Relaxed crystal structures

SmAsO4 (I41/a), relaxed in r2SCAN:
{"group": "I4_1/a", "origin": 2, "cell": {"a": 5.076, "c": 11.471}, "sites": [["Sm", "4a", 0, 0.25, 0.125], ["As", "4b", 0, 0.25, 0.625], ["O", "16f", 0.1396, 0.0023, 0.703]]}

LaNbO4 (I41/amd), relaxed in PBEsol:
{"group": "I4_1/amd", "origin": 2, "cell": {"a": 7.552, "c": 6.817}, "sites": [["La", "4a", 0, 0.75, 0.125], ["Nb", "4b", 0, 0.25, 0.375], ["O", "16h", 0, 0.0653, 0.1977]]}
